Relaxed surfaces of TiMo7 (P4/mmm)

Miller indices refer to the conventional cell with roughly a = 4.5 Å, c = 6.3 Å. A slab's termination, or an adsorbate's site, needn't be the most stable one. Unless it was free, the lattice is the bulk crystal's, which may come from another functional.

A (001) slab (14 Mo and 2 Ti atoms), relaxed in RPBE with the first 10 atoms held:
16
Lattice="4.4858 0 0 0 4.4858 0 0 0 25.816" pbc="T T F"
Mo 2.243 0 6.235
Mo 0 2.243 6.235
Mo 2.243 2.243 7.635
Mo 0 0 7.664
Mo 2.243 0 9.26
Mo 0 2.243 9.26
Ti 0 0 10.859
Mo 2.243 2.243 10.859
Mo 2.243 0 12.457
Mo 0 2.243 12.457
Mo 0 0 14.034
Mo 2.243 2.243 13.998
Mo 2.243 0 15.651
Mo 0 2.243 15.651
Mo 2.243 2.243 16.979
Ti 0 0 17.217

A (001) slab (14 Mo and 2 Ti atoms), relaxed in RPBE with the first 10 atoms held:
16
Lattice="4.4858 0 0 0 4.4858 0 0 0 25.816" pbc="T T F"
Ti 0 0 6.085
Mo 2.243 2.243 6.321
Mo 2.243 0 7.652
Mo 0 2.243 7.652
Mo 0 0 9.279
Mo 2.243 2.243 9.279
Mo 2.243 0 10.859
Mo 0 2.243 10.859
Ti 0 0 12.457
Mo 2.243 2.243 12.457
Mo 2.243 0 14.052
Mo 0 2.243 14.052
Mo 0 0 15.65
Mo 2.243 2.243 15.68
Mo 2.243 0 17.079
Mo 0 2.243 17.079

A (001) slab with H added as an adsorbate (1 H, 28 Mo and 4 Ti atoms), relaxed in RPBE with the first 20 atoms held:
33
Lattice="4.4858 4.4858 0 -4.4858 4.4858 0 0 0 25.816" pbc="T T F"
Mo 0 2.243 6.235
Mo -2.243 4.486 6.235
Mo 2.243 4.486 6.235
Mo 0 6.729 6.235
Mo -2.243 2.243 7.635
Mo 2.243 2.243 7.635
Mo 0 0 7.664
Mo 0 4.486 7.664
Mo 0 2.243 9.26
Mo -2.243 4.486 9.26
Mo 2.243 4.486 9.26
Mo 0 6.729 9.26
Ti 0 0 10.859
Mo -2.243 2.243 10.859
Mo 2.243 2.243 10.859
Ti 0 4.486 10.859
Mo 0 2.243 12.457
Mo -2.243 4.486 12.457
Mo 2.243 4.486 12.457
Mo 0 6.729 12.457
Mo -2.249 2.249 13.985
Mo 2.239 2.246 14.019
Mo -4.477 4.477 14.025
Mo -0.011 4.496 14.048
Mo 0.005 2.237 15.633
Mo 2.248 4.48 15.633
Mo -2.24 4.48 15.652
Mo 0.006 6.726 15.652
Mo -2.294 2.294 16.957
Mo 2.008 2.478 17.121
Ti -4.415 4.415 17.172
Ti 0.041 4.445 17.318
H 1.128 3.357 18.526

A (001) slab with H added as an adsorbate (1 H, 28 Mo and 4 Ti atoms), relaxed in RPBE with the first 20 atoms held:
33
Lattice="4.4858 4.4858 0 -4.4858 4.4858 0 0 0 25.816" pbc="T T F"
Ti 0 0 6.085
Ti 0 4.486 6.085
Mo -2.243 2.243 6.321
Mo 2.243 2.243 6.321
Mo 0 2.243 7.652
Mo -2.243 4.486 7.652
Mo 2.243 4.486 7.652
Mo 0 6.729 7.652
Mo 0 0 9.279
Mo -2.243 2.243 9.279
Mo 2.243 2.243 9.279
Mo 0 4.486 9.279
Mo 0 2.243 10.859
Mo -2.243 4.486 10.859
Mo 2.243 4.486 10.859
Mo 0 6.729 10.859
Ti 0 0 12.457
Mo -2.243 2.243 12.457
Mo 2.243 2.243 12.457
Ti 0 4.486 12.457
Mo -0.004 2.234 14.064
Mo -2.252 4.481 14.064
Mo 2.233 4.486 14.068
Mo 0 6.719 14.068
Mo 2.244 2.244 15.647
Mo -0.02 4.466 15.612
Mo 4.481 4.481 15.61
Mo -2.228 2.258 15.651
Mo 2.027 4.672 17.137
Mo 0.187 6.513 17.137
Mo 0.211 2.026 17.197
Mo -2.46 4.697 17.197
H 1.109 1.109 18.63

A (001) slab with H added as an adsorbate (1 H, 28 Mo and 4 Ti atoms), relaxed in RPBE with the first 20 atoms held:
33
Lattice="4.4858 4.4858 0 -4.4858 4.4858 0 0 0 25.816" pbc="T T F"
Mo 0 2.243 6.235
Mo -2.243 4.486 6.235
Mo 2.243 4.486 6.235
Mo 0 6.729 6.235
Mo -2.243 2.243 7.635
Mo 2.243 2.243 7.635
Mo 0 0 7.664
Mo 0 4.486 7.664
Mo 0 2.243 9.26
Mo -2.243 4.486 9.26
Mo 2.243 4.486 9.26
Mo 0 6.729 9.26
Ti 0 0 10.859
Mo -2.243 2.243 10.859
Mo 2.243 2.243 10.859
Ti 0 4.486 10.859
Mo 0 2.243 12.457
Mo -2.243 4.486 12.457
Mo 2.243 4.486 12.457
Mo 0 6.729 12.457
Mo 0 0.001 14.03
Mo 0 4.484 14.03
Mo -2.241 6.729 13.998
Mo 2.241 6.729 13.998
Mo 0 6.729 15.644
Mo 0 2.243 15.659
Mo -2.243 4.486 15.65
Mo 2.243 4.486 15.65
Mo -2.228 6.729 16.986
Mo 2.228 6.729 16.986
Ti 0 4.515 17.215
Ti 0 8.943 17.215
H 0 2.243 17.604

A (001) slab (28 Mo and 4 Ti atoms), relaxed in RPBE with the first 20 atoms held:
32
Lattice="4.4858 4.4858 0 -4.4858 4.4858 0 0 0 25.816" pbc="T T F"
Ti 0 0 6.085
Ti 0 4.486 6.085
Mo -2.243 2.243 6.321
Mo 2.243 2.243 6.321
Mo 0 2.243 7.652
Mo -2.243 4.486 7.652
Mo 2.243 4.486 7.652
Mo 0 6.729 7.652
Mo 0 0 9.279
Mo -2.243 2.243 9.279
Mo 2.243 2.243 9.279
Mo 0 4.486 9.279
Mo 0 2.243 10.859
Mo -2.243 4.486 10.859
Mo 2.243 4.486 10.859
Mo 0 6.729 10.859
Ti 0 0 12.457
Mo -2.243 2.243 12.457
Mo 2.243 2.243 12.457
Ti 0 4.486 12.457
Mo 0 2.231 14.068
Mo -2.254 4.486 14.068
Mo 2.232 4.486 14.068
Mo 0 6.717 14.068
Mo -0.012 4.474 15.622
Mo 4.474 4.474 15.623
Mo -2.235 2.251 15.66
Mo 2.25 2.25 15.66
Mo 0.161 2.066 17.13
Mo -2.42 4.647 17.13
Mo 2.064 4.647 17.13
Mo 0.161 6.55 17.13

A (001) slab (28 Mo and 4 Ti atoms), relaxed in RPBE with the first 20 atoms held:
32
Lattice="4.4858 4.4858 0 -4.4858 4.4858 0 0 0 25.816" pbc="T T F"
Mo 0 2.243 6.235
Mo -2.243 4.486 6.235
Mo 2.243 4.486 6.235
Mo 0 6.729 6.235
Mo -2.243 2.243 7.635
Mo 2.243 2.243 7.635
Mo 0 0 7.664
Mo 0 4.486 7.664
Mo 0 2.243 9.26
Mo -2.243 4.486 9.26
Mo 2.243 4.486 9.26
Mo 0 6.729 9.26
Ti 0 0 10.859
Mo -2.243 2.243 10.859
Mo 2.243 2.243 10.859
Ti 0 4.486 10.859
Mo 0 2.243 12.457
Mo -2.243 4.486 12.457
Mo 2.243 4.486 12.457
Mo 0 6.729 12.457
Mo 0 0 14.034
Mo -2.243 2.243 14.001
Mo 2.242 2.244 14.002
Mo 0 4.486 14.035
Mo 0 2.243 15.654
Mo -2.243 4.485 15.652
Mo 2.243 4.485 15.654
Mo 0.001 6.729 15.652
Mo -2.247 2.247 16.982
Mo 2.236 2.25 16.982
Ti -4.482 4.482 17.221
Ti -0.003 4.489 17.221
